Relaxed crystal structures

Sr2Cu2O5 (P4/mmm), relaxed in r2SCAN:
{"group": "P4/mmm", "cell": {"a": 5.5, "c": 3.663}, "sites": [["Sr", "2e", 0, 0.5, 0.5], ["Cu", "1a", 0, 0, 0], ["Cu", "1c", 0.5, 0.5, 0], ["O", "4j", 0.2371, 0.2371, 0], ["O", "1d", 0.5, 0.5, 0.5]]}

KCu2O4 (Cmmm), relaxed in r2SCAN:
{"group": "Cmmm", "cell": {"a": 6.564, "b": 5.342, "c": 6.116}, "sites": [["K", "2d", 0, 0, 0.5], ["Cu", "4g", 0.2536, 0, 0], ["O", "8m", 0.25, 0.25, 0.1958]]}
